Relaxed crystal structures

HgAt (I4/mmm), relaxed in r2SCAN+rVV10:
{"group": "I4/mmm", "cell": {"a": 4.958, "c": 11.998}, "sites": [["Hg", "4e", 0, 0, 0.1098], ["At", "4e", 0, 0, 0.3492]]}
